Relaxed structures: R-3m CuInO2(11-20) on F-43m AlAs(100)

3 cells of CuInO2(11-20) on 6 of AlAs(100), with [1-100] along [001]; the film is strained by −0.8% and −2.1% in the plane and +1.7% along its normal. The learned potential PET-MAD placed the film on the substrate, for up to three pairs of terminations. DFT then relaxed up to 6 Å on each side of the interface, with the rest of the substrate held and the rest of the film rigid, and the same atoms of each slab alone.

The interface (42 Al, 42 As, 42 Cu, 42 In and 84 O atoms), relaxed in r2SCAN+rVV10:
252
Lattice="4.0073 4.0073 0 -12.0219 12.0219 0 0 0 53.76" pbc="T T F"
As -2.002 3.728 6.519
As 2.004 4.293 6.521
As -6.01 7.735 6.519
As -2.003 8.3 6.521
As -10.017 11.743 6.519
As -6.011 12.307 6.521
Al 2.007 2.007 6.697
Al -2.001 6.014 6.697
Al -6.008 10.021 6.697
Al -4.006 4.005 7.99
Al 0 4.005 7.991
Al -8.013 8.013 7.99
Al -4.008 8.012 7.991
Al -12.02 12.02 7.99
Al -8.015 12.019 7.991
As 0.015 2 9.441
As -3.993 6.007 9.441
As -0.015 6.009 9.44
As -8 10.014 9.441
As -4.022 10.016 9.44
As -8.03 14.023 9.44
Al -2.004 2.004 10.853
Al 2.004 2.004 10.853
Al -6.011 6.011 10.853
Al -2.004 6.011 10.853
Al -10.018 10.018 10.853
Al -6.011 10.018 10.853
As -2.004 4.007 12.27
As 2.004 4.007 12.27
As -6.011 8.015 12.27
As -2.004 8.015 12.27
As -10.018 12.022 12.27
As -6.011 12.022 12.27
Al 0 0 13.687
Al -4.007 4.007 13.687
Al 0 4.007 13.687
Al -8.015 8.015 13.687
Al -4.007 8.015 13.687
Al -8.015 12.022 13.687
As 0 2.004 15.104
As -4.007 6.011 15.104
As 0 6.011 15.104
As -8.015 10.018 15.104
As -4.007 10.018 15.104
As -8.015 14.026 15.104
Al -2.004 2.004 16.52
Al 2.004 2.004 16.52
Al -6.011 6.011 16.52
Al -2.004 6.011 16.52
Al -10.018 10.018 16.52
Al -6.011 10.018 16.52
As -2.004 4.007 17.937
As 2.004 4.007 17.937
As -6.011 8.015 17.937
As -2.004 8.015 17.937
As -10.018 12.022 17.937
As -6.011 12.022 17.937
Al -0.006 3.979 19.306
Al -0.034 8.002 19.35
Al -7.994 12.009 19.344
Al -8.013 16.014 19.316
Al -4.012 8.029 19.401
Al -7.99 8.062 19.387
As 0.019 1.988 20.709
As -0.138 5.951 20.71
As -7.971 14.031 20.715
As -4.136 5.972 20.797
As -7.887 10.074 20.82
As -3.95 10.07 20.819
Al 1.928 5.97 21.962
Al -9.959 10.116 22.118
Al -9.969 13.981 22.109
Al -2.147 5.834 22.163
Al -5.866 10.21 22.325
Al -6.051 6.109 22.391
As 2.066 4.037 23.43
As -2.252 3.756 23.555
As -2.248 7.817 23.595
As -10.009 12.062 23.605
As -5.828 12.314 23.648
As -5.723 8.199 23.753
Al -0.016 3.332 24.265
Al -7.931 12.415 24.857
In -0.511 6.802 25.176
In 3.946 4.022 25.339
Al -3.908 7.285 25.326
In -7.646 8.921 25.407
O -4.562 5.637 25.533
O 0.209 2.24 25.639
O -8.36 13.898 25.84
Cu -2.327 10.087 25.943
O -3.962 10.84 25.852
O -7.537 11.111 25.987
O -1.62 5.233 26.14
Cu -0.782 3.662 26.507
Cu -6.767 13.683 26.892
O 2.373 4.181 27.022
In 1.805 2.119 27.127
O -3.121 7.278 27.08
Cu -9.097 11.415 27.12
In -3.456 5.049 27.211
Cu 1.218 5.593 27.194
O 0.051 7.011 27.244
O -6.145 9.136 27.195
O -8.984 9.224 27.23
In -5.462 11.142 27.188
O -10.88 12.126 27.236
Cu -4.662 8.164 27.536
O 0.212 2.284 28.778
In 3.6 4.22 28.808
In -1.691 6.985 28.75
O -1.058 9.015 28.76
In -7.358 9.365 28.841
Cu -2.46 10.184 28.79
O -3.887 11.295 28.883
O -6.701 11.43 28.942
O -9.036 14.179 28.934
Cu -1.009 3.611 28.962
O -2.26 4.933 28.988
Cu -7.893 12.775 29
In 1.505 2.2 30.515
O 2.123 4.273 30.515
In -3.838 4.871 30.515
Cu 0.841 5.545 30.514
O -0.45 6.806 30.515
O -3.22 6.944 30.515
Cu -4.502 8.216 30.514
O -5.793 9.477 30.515
O -8.563 9.616 30.515
Cu -9.845 10.888 30.514
In -5.174 11.55 30.515
O -11.136 12.149 30.515
O 0.119 2.269 32.193
Cu -1.163 3.541 32.192
In 3.509 4.204 32.193
O -2.454 4.802 32.193
In -1.834 6.875 32.193
O -1.217 8.948 32.193
In -7.177 9.547 32.193
Cu -2.498 10.22 32.192
O -3.789 11.481 32.193
O -6.56 11.619 32.193
Cu -7.842 12.892 32.192
O -9.133 14.152 32.193
In 1.505 2.2 33.871
O 2.123 4.273 33.871
In -3.838 4.871 33.871
Cu 0.841 5.545 33.87
O -0.45 6.806 33.871
O -3.22 6.944 33.871
Cu -4.502 8.216 33.87
O -5.793 9.477 33.871
O -8.563 9.616 33.871
Cu -9.845 10.888 33.87
In -5.174 11.55 33.871
O -11.136 12.149 33.871
O 0.119 2.269 35.549
Cu -1.163 3.541 35.548
In 3.509 4.204 35.549
O -2.454 4.802 35.549
In -1.834 6.875 35.549
O -1.217 8.948 35.549
In -7.177 9.547 35.549
Cu -2.498 10.22 35.548
O -3.789 11.481 35.549
O -6.56 11.619 35.549
Cu -7.842 12.892 35.548
O -9.133 14.152 35.549
In 1.505 2.2 37.227
O 2.123 4.273 37.227
In -3.838 4.871 37.227
Cu 0.841 5.545 37.226
O -0.45 6.806 37.227
O -3.22 6.944 37.227
Cu -4.502 8.216 37.226
O -5.793 9.477 37.227
O -8.563 9.616 37.227
Cu -9.845 10.888 37.226
In -5.174 11.55 37.227
O -11.136 12.149 37.227
O 0.119 2.269 38.905
Cu -1.163 3.541 38.904
In 3.509 4.204 38.905
O -2.454 4.802 38.905
In -1.834 6.875 38.905
O -1.217 8.948 38.905
In -7.177 9.547 38.905
Cu -2.498 10.22 38.904
O -3.789 11.481 38.905
O -6.56 11.619 38.905
Cu -7.842 12.892 38.904
O -9.133 14.152 38.905
In 1.505 2.2 40.583
O 2.123 4.273 40.583
In -3.838 4.871 40.583
Cu 0.841 5.545 40.582
O -0.45 6.806 40.583
O -3.22 6.944 40.583
Cu -4.502 8.216 40.582
O -5.793 9.477 40.583
O -8.563 9.616 40.583
Cu -9.845 10.888 40.582
In -5.174 11.55 40.583
O -11.136 12.149 40.583
O 0.119 2.269 42.261
Cu -1.163 3.541 42.26
In 3.509 4.204 42.261
O -2.454 4.802 42.261
In -1.834 6.875 42.261
O -1.217 8.948 42.261
In -7.177 9.547 42.261
Cu -2.498 10.22 42.26
O -3.789 11.481 42.261
O -6.56 11.619 42.261
Cu -7.842 12.892 42.26
O -9.133 14.152 42.261
In 1.504 2.202 43.906
O 2.126 4.272 43.938
In -3.839 4.873 43.906
Cu 0.841 5.544 43.936
O -0.45 6.808 43.936
O -3.217 6.944 43.938
Cu -4.502 8.215 43.936
O -5.793 9.479 43.936
O -8.56 9.615 43.938
Cu -9.845 10.887 43.936
In -5.175 11.552 43.906
O -11.137 12.151 43.936
O 0.081 2.252 45.541
Cu -1.167 3.536 45.475
O -2.415 4.817 45.538
O -1.255 8.931 45.541
Cu -2.502 10.215 45.475
O -3.751 11.496 45.538
O -6.598 11.603 45.541
Cu -7.845 12.886 45.475
O -9.094 14.168 45.538
In 3.511 4.202 45.681
In -1.832 6.874 45.681
In -7.175 9.545 45.681
In 1.507 2.202 47.147
In -3.836 4.873 47.147
Cu 0.842 5.543 47.148
Cu -4.502 8.214 47.148
Cu -9.845 10.886 47.148
In -5.172 11.552 47.147
O 2.011 4.155 47.257
O -3.332 6.826 47.257
O -0.336 6.926 47.26
O -8.675 9.498 47.257
O -5.679 9.598 47.26
O -11.022 12.269 47.26

The strained slab of R-3m CuInO2(11-20) alone (42 Cu, 42 In and 84 O atoms), relaxed in r2SCAN+rVV10:
168
Lattice="4.0073 4.0073 0 -12.0219 12.0219 0 0 0 35.84" pbc="T T F"
O -0.005 2.151 7.038
O -2.348 4.921 7.039
O -1.341 8.829 7.038
O -6.684 11.501 7.037
O -3.684 11.6 7.039
O -9.027 14.272 7.039
Cu -1.176 3.536 7.146
Cu -2.512 10.215 7.145
Cu -7.855 12.887 7.145
In 3.499 4.204 7.174
In -1.844 6.875 7.174
In -7.187 9.547 7.174
In 1.495 2.199 8.63
In -3.849 4.871 8.631
In -5.184 11.55 8.63
O 2.075 4.256 8.759
Cu 0.827 5.539 8.818
O -0.422 6.82 8.761
O -3.268 6.928 8.76
Cu -4.515 8.211 8.818
O -5.765 9.492 8.761
O -8.611 9.6 8.759
Cu -9.859 10.882 8.818
O -11.108 12.163 8.761
O 0.111 2.265 10.361
Cu -1.177 3.535 10.357
In 3.498 4.203 10.409
O -2.465 4.805 10.361
In -1.845 6.875 10.409
O -1.225 8.944 10.361
In -7.189 9.546 10.409
Cu -2.514 10.214 10.357
O -3.801 11.484 10.361
O -6.568 11.616 10.361
Cu -7.856 12.885 10.357
O -9.144 14.156 10.361
In 1.494 2.199 12.047
O 2.112 4.272 12.047
In -3.849 4.871 12.047
Cu 0.83 5.544 12.046
O -0.461 6.805 12.047
O -3.231 6.943 12.047
Cu -4.513 8.216 12.046
O -5.804 9.477 12.047
O -8.574 9.615 12.047
Cu -9.856 10.887 12.046
In -5.184 11.55 12.047
O -11.147 12.148 12.047
O 0.109 2.268 13.725
Cu -1.173 3.541 13.724
In 3.498 4.203 13.725
O -2.465 4.801 13.725
In -1.845 6.874 13.725
O -1.227 8.947 13.725
In -7.188 9.546 13.725
Cu -2.509 10.219 13.724
O -3.8 11.48 13.725
O -6.57 11.619 13.725
Cu -7.852 12.891 13.724
O -9.143 14.152 13.725
In 1.494 2.199 15.403
O 2.112 4.272 15.403
In -3.849 4.871 15.403
Cu 0.83 5.544 15.402
O -0.461 6.805 15.403
O -3.231 6.943 15.403
Cu -4.513 8.216 15.402
O -5.804 9.477 15.403
O -8.574 9.615 15.403
Cu -9.856 10.887 15.402
In -5.184 11.55 15.403
O -11.147 12.148 15.403
O 0.109 2.268 17.081
Cu -1.173 3.541 17.08
In 3.498 4.203 17.081
O -2.465 4.801 17.081
In -1.845 6.874 17.081
O -1.227 8.947 17.081
In -7.188 9.546 17.081
Cu -2.509 10.219 17.08
O -3.8 11.48 17.081
O -6.57 11.619 17.081
Cu -7.852 12.891 17.08
O -9.143 14.152 17.081
In 1.494 2.199 18.759
O 2.112 4.272 18.759
In -3.849 4.871 18.759
Cu 0.83 5.544 18.758
O -0.461 6.805 18.759
O -3.231 6.943 18.759
Cu -4.513 8.216 18.758
O -5.804 9.477 18.759
O -8.574 9.615 18.759
Cu -9.856 10.887 18.758
In -5.184 11.55 18.759
O -11.147 12.148 18.759
O 0.109 2.268 20.437
Cu -1.173 3.541 20.436
In 3.498 4.203 20.437
O -2.465 4.801 20.437
In -1.845 6.874 20.437
O -1.227 8.947 20.437
In -7.188 9.546 20.437
Cu -2.509 10.219 20.436
O -3.8 11.48 20.437
O -6.57 11.619 20.437
Cu -7.852 12.891 20.436
O -9.143 14.152 20.437
In 1.494 2.199 22.115
O 2.112 4.272 22.115
In -3.849 4.871 22.115
Cu 0.83 5.544 22.114
O -0.461 6.805 22.115
O -3.231 6.943 22.115
Cu -4.513 8.216 22.114
O -5.804 9.477 22.115
O -8.574 9.615 22.115
Cu -9.856 10.887 22.114
In -5.184 11.55 22.115
O -11.147 12.148 22.115
O 0.109 2.268 23.793
Cu -1.173 3.541 23.792
In 3.498 4.203 23.793
O -2.465 4.801 23.793
In -1.845 6.874 23.793
O -1.227 8.947 23.793
In -7.188 9.546 23.793
Cu -2.509 10.219 23.792
O -3.8 11.48 23.793
O -6.57 11.619 23.793
Cu -7.852 12.891 23.792
O -9.143 14.152 23.793
In 1.493 2.201 25.438
In -3.85 4.873 25.438
In -5.186 11.551 25.438
O 2.115 4.271 25.47
Cu 0.831 5.543 25.468
O -0.461 6.807 25.468
O -3.228 6.943 25.47
Cu -4.512 8.214 25.468
O -5.804 9.479 25.468
O -8.571 9.614 25.47
Cu -9.856 10.886 25.468
O -11.147 12.15 25.468
Cu -1.177 3.535 27.007
Cu -2.513 10.214 27.007
Cu -7.856 12.885 27.007
O 0.07 2.252 27.073
O -2.426 4.816 27.07
O -1.266 8.931 27.073
O -3.761 11.495 27.07
O -6.609 11.602 27.073
O -9.105 14.167 27.07
In 3.501 4.201 27.213
In -1.842 6.873 27.213
In -7.185 9.544 27.213
In 1.496 2.201 28.679
In -3.847 4.873 28.679
Cu 0.831 5.542 28.68
Cu -4.512 8.213 28.68
Cu -9.855 10.885 28.68
In -5.183 11.551 28.679
O 2 4.154 28.789
O -3.343 6.825 28.789
O -0.346 6.926 28.792
O -8.686 9.497 28.789
O -5.689 9.597 28.792
O -11.032 12.269 28.792

The interface (42 Al, 42 As, 42 Cu, 42 In and 84 O atoms), relaxed in r2SCAN+rVV10:
252
Lattice="4.0073 4.0073 0 -12.0219 12.0219 0 0 0 56" pbc="T T F"
As -2.001 3.984 6.709
As -6.008 7.992 6.709
As -10.015 11.999 6.709
Al -3.483 4.006 8.502
Al -0.526 4.009 8.506
Al -7.49 8.014 8.502
Al -4.533 8.017 8.506
Al -11.498 12.021 8.502
Al -8.54 12.024 8.506
As 0.004 2.005 9.818
As -4.003 6.012 9.818
As 0 6.012 9.82
As -8.011 10.02 9.818
As -4.007 10.019 9.82
As -8.015 14.026 9.82
Al 2.004 2.027 11.249
Al -2.004 6.035 11.249
Al 2.005 5.987 11.247
Al -6.011 10.042 11.249
Al -2.003 9.994 11.247
Al -6.01 14.001 11.247
As -2.004 4.007 12.658
As 2.004 4.007 12.658
As -6.011 8.015 12.658
As -2.004 8.015 12.658
As -10.018 12.022 12.658
As -6.011 12.022 12.658
Al 0 0 14.075
Al -4.007 4.007 14.075
Al 0 4.007 14.075
Al -8.015 8.015 14.075
Al -4.007 8.015 14.075
Al -8.015 12.022 14.075
As 0 2.004 15.492
As -4.007 6.011 15.492
As 0 6.011 15.492
As -8.015 10.018 15.492
As -4.007 10.018 15.492
As -8.015 14.026 15.492
Al -2.004 2.004 16.908
Al 2.004 2.004 16.908
Al -6.011 6.011 16.908
Al -2.004 6.011 16.908
Al -10.018 10.018 16.908
Al -6.011 10.018 16.908
As -2.004 4.007 18.325
As 2.004 4.007 18.325
As -6.011 8.015 18.325
As -2.004 8.015 18.325
As -10.018 12.022 18.325
As -6.011 12.022 18.325
Al 0 0 19.742
Al -4.007 4.007 19.742
Al 0 4.007 19.742
Al -8.015 8.015 19.742
Al -4.007 8.015 19.742
Al -8.015 12.022 19.742
As 0.035 2.004 21.115
As 0.055 6.01 21.114
As -4.025 6.024 21.224
As -8.099 10.002 21.16
As -4.002 10.025 21.195
As -8.006 14.017 21.16
Al -1.942 1.961 22.516
Al -1.915 6.016 22.522
Al -6.083 10.037 22.519
Al -10.016 13.925 22.559
Al -6.047 6.051 22.701
Al -6.067 14.056 22.68
As 2.104 3.944 23.858
As -1.879 3.988 23.862
As -1.712 7.975 24.043
As -6.042 8.121 24.044
As -6.25 11.959 23.977
As -10.13 12.057 24.138
Al 0.131 4.112 25.187
Al -4.175 12.11 25.179
Al -3.676 4.46 25.368
Al 3.78 4.119 25.593
Al -8.12 11.877 25.623
As -3.089 6.97 25.826
O 0.217 5.566 26.129
Al -5.116 8.29 26.35
As -9.02 9.803 26.609
As 0.115 2.281 26.706
Cu 1.924 5.873 26.87
O -3.762 4.053 27.083
O -8.108 15.315 27.142
O -5.556 9.713 27.334
O -8.157 12.615 27.306
In -1.179 6.208 27.532
In -3.654 10.887 27.494
In -10.277 12.323 27.63
Cu -4.576 5.58 27.712
O -5.428 7.188 27.736
Cu -7.096 10.856 27.66
O -0.769 4.467 28.935
In -8.135 14.161 29.005
Cu 0.631 3.183 29.053
In -2.591 3.324 29.113
O -3.495 9.478 29.194
Cu -8.811 9.597 29.173
O -10.158 10.881 29.244
O -7.597 8.205 29.263
In -5.497 8.714 29.287
O -10.207 13.74 29.277
O -0.789 7.118 29.407
Cu -2.078 8.382 29.46
O -2.839 4.82 30.766
In -0.807 5.518 30.846
Cu -4.155 6.062 30.83
O -5.61 10.203 30.843
Cu -6.892 11.473 30.757
O -8.097 12.8 30.771
O -8.241 15.535 30.806
Cu 2.47 4.727 30.894
O 1.286 6.072 30.897
O -5.416 7.367 30.936
In -3.533 10.847 30.884
In -10.205 12.242 30.871
Cu 0.515 2.845 32.521
In -2.83 3.509 32.522
O -0.757 4.127 32.522
O -0.896 6.897 32.522
O -7.574 8.232 32.522
Cu -2.157 8.188 32.521
In -5.501 8.852 32.522
Cu -8.835 9.524 32.521
O -3.429 9.47 32.522
O -10.108 10.805 32.522
O -10.246 13.576 32.522
In -8.173 14.195 32.522
Cu 2.519 4.848 34.199
O -2.899 4.893 34.2
In -0.826 5.512 34.2
O 1.246 6.13 34.2
Cu -4.16 6.184 34.199
O -5.432 7.466 34.2
O -5.571 10.236 34.2
In -3.498 10.855 34.2
Cu -6.832 11.527 34.199
In -10.177 12.191 34.2
O -8.104 12.809 34.2
O -8.242 15.579 34.2
Cu 0.515 2.845 35.877
In -2.83 3.509 35.878
O -0.757 4.127 35.878
O -0.896 6.897 35.878
O -7.574 8.232 35.878
Cu -2.157 8.188 35.877
In -5.501 8.852 35.878
Cu -8.835 9.524 35.877
O -3.429 9.47 35.878
O -10.108 10.805 35.878
O -10.246 13.576 35.878
In -8.173 14.195 35.878
Cu 2.519 4.848 37.555
O -2.899 4.893 37.556
In -0.826 5.512 37.556
O 1.246 6.13 37.556
Cu -4.16 6.184 37.555
O -5.432 7.466 37.556
O -5.571 10.236 37.556
In -3.498 10.855 37.556
Cu -6.832 11.527 37.555
In -10.177 12.191 37.556
O -8.104 12.809 37.556
O -8.242 15.579 37.556
Cu 0.515 2.845 39.233
In -2.83 3.509 39.234
O -0.757 4.127 39.234
O -0.896 6.897 39.234
O -7.574 8.232 39.234
Cu -2.157 8.188 39.233
In -5.501 8.852 39.234
Cu -8.835 9.524 39.233
O -3.429 9.47 39.234
O -10.108 10.805 39.234
O -10.246 13.576 39.234
In -8.173 14.195 39.234
Cu 2.519 4.848 40.911
O -2.899 4.893 40.912
In -0.826 5.512 40.912
O 1.246 6.13 40.912
Cu -4.16 6.184 40.911
O -5.432 7.466 40.912
O -5.571 10.236 40.912
In -3.498 10.855 40.912
Cu -6.832 11.527 40.911
In -10.177 12.191 40.912
O -8.104 12.809 40.912
O -8.242 15.579 40.912
Cu 0.515 2.845 42.589
In -2.83 3.509 42.59
O -0.757 4.127 42.59
O -0.896 6.897 42.59
O -7.574 8.232 42.59
Cu -2.157 8.188 42.589
In -5.501 8.852 42.59
Cu -8.835 9.524 42.589
O -3.429 9.47 42.59
O -10.108 10.805 42.59
O -10.246 13.576 42.59
In -8.173 14.195 42.59
Cu 2.519 4.848 44.267
O -2.899 4.893 44.268
In -0.826 5.512 44.268
O 1.246 6.13 44.268
Cu -4.16 6.184 44.267
O -5.432 7.466 44.268
O -5.571 10.236 44.268
In -3.498 10.855 44.268
Cu -6.832 11.527 44.267
In -10.177 12.191 44.268
O -8.104 12.809 44.268
O -8.242 15.579 44.268
Cu 0.514 2.845 45.943
In -2.828 3.508 45.913
O -0.758 4.13 45.945
O -0.893 6.896 45.943
O -7.572 8.232 45.943
Cu -2.158 8.188 45.943
In -5.5 8.851 45.913
Cu -8.837 9.524 45.943
O -3.429 9.473 45.945
O -10.108 10.809 45.945
O -10.244 13.575 45.943
In -8.171 14.194 45.913
Cu 2.513 4.845 47.482
O -2.884 4.932 47.545
O 1.23 6.092 47.548
Cu -4.166 6.18 47.482
O -5.449 7.428 47.548
O -5.556 10.275 47.545
Cu -6.837 11.523 47.482
O -8.12 12.771 47.548
O -8.227 15.618 47.545
In -0.828 5.515 47.688
In -3.499 10.858 47.688
In -10.178 12.194 47.688
Cu 0.513 2.845 49.155
In -2.828 3.51 49.154
Cu -2.159 8.188 49.155
In -5.5 8.854 49.154
Cu -8.838 9.524 49.155
In -8.171 14.197 49.154
O -0.875 4.014 49.265
O -0.775 7.011 49.267
O -7.454 8.347 49.267
O -3.547 9.357 49.265
O -10.226 10.693 49.265
O -10.125 13.69 49.267
